Relaxed structures: Pm-3m ScPt3(111) on Pm-3m YB6(111)

1 cell of ScPt3(111) on 1 of YB6(111), with [01-1] along [10-1]; the film is strained by +2.8% and +2.8% in the plane and −1.9% along its normal. The learned potential PET-MAD placed the film on the substrate, for up to three pairs of terminations. DFT then relaxed up to 6 Å on each side of the interface, with the rest of the substrate held and the rest of the film rigid, and the same atoms of each slab alone.

The interface (30 B, 18 Pt, 6 Sc and 5 Y atoms), relaxed in r2SCAN+rVV10:
59
Lattice="5.7783 0 0 -2.8891 5.0042 0 0 0 38.4" pbc="T T F"
B 0.805 0.461 7.637
B 4.979 0.457 7.643
B 2.894 4.079 7.639
Y -0.009 3.337 8.225
B 2.036 1.175 8.366
B 3.747 1.173 8.367
B 2.892 2.652 8.365
B 2.888 0.673 9.822
B 2.029 2.165 9.82
B 3.75 2.163 9.822
Y 0.002 0.001 10.319
B -0.88 2.828 10.76
B 0.878 2.829 10.759
B -0.002 4.349 10.76
B 0.001 2.334 12.169
B -0.866 3.837 12.169
B 0.868 3.836 12.168
Y 2.889 1.668 12.623
B 0.002 1.004 13.111
B -2.019 4.501 13.11
B 2.02 4.5 13.111
B 0.876 0.501 14.528
B 4.909 0.501 14.527
B 2.893 3.994 14.527
Y 0.008 3.332 15.254
B 2.018 1.159 15.498
B 3.769 1.159 15.501
B 2.894 2.676 15.498
B 2.893 0.63 16.915
B 1.997 2.182 16.913
B 3.789 2.182 16.915
Y -2.877 5 17.172
B -0.884 2.822 17.989
B 0.889 2.822 17.986
B 0.002 4.358 17.989
Sc 2.889 1.667 19.505
Pt 0.001 1.646 19.632
Pt -1.459 4.177 19.636
Pt 1.464 4.179 19.632
Pt 4.319 0.842 21.849
Pt 1.458 0.844 21.851
Sc -0.001 3.336 21.944
Pt 2.887 3.318 21.851
Pt 2.887 0.001 24.115
Sc 5.776 0.001 24.115
Pt 1.442 2.503 24.115
Pt 4.331 2.503 24.115
Pt -0.002 1.669 26.366
Sc 2.887 1.669 26.366
Pt -1.447 4.171 26.366
Pt 1.442 4.171 26.366
Pt 1.435 0.832 28.598
Pt 4.333 0.833 28.597
Sc -0.004 3.335 28.625
Pt 2.884 3.343 28.596
Pt -1.407 2.527 30.818
Pt 1.394 2.529 30.817
Pt -0.007 4.955 30.817
Sc 2.882 5.003 30.831

The strained slab of Pm-3m ScPt3(111) alone (18 Pt and 6 Sc atoms), relaxed in r2SCAN+rVV10:
24
Lattice="5.7783 0 0 -2.8891 5.0042 0 0 0 25.6" pbc="T T F"
Pt -0.019 1.704 7.242
Sc 2.873 1.673 7.204
Pt -1.424 4.155 7.243
Pt 1.4 4.164 7.242
Pt 1.442 0.839 9.445
Pt 4.325 0.835 9.447
Sc -0.006 3.336 9.407
Pt 2.88 3.33 9.445
Pt 1.442 2.499 11.673
Pt 4.331 2.499 11.673
Pt -0.002 5.001 11.673
Sc 2.887 5.001 11.673
Pt -0.002 1.665 13.924
Sc 2.887 1.665 13.924
Pt -1.447 4.167 13.924
Pt 1.442 4.167 13.924
Pt 1.435 0.829 16.156
Pt 4.333 0.83 16.155
Sc -0.004 3.331 16.183
Pt 2.884 3.339 16.155
Pt -1.407 2.524 18.377
Pt 1.394 2.525 18.375
Pt -0.007 4.952 18.375
Sc 2.882 4.999 18.39
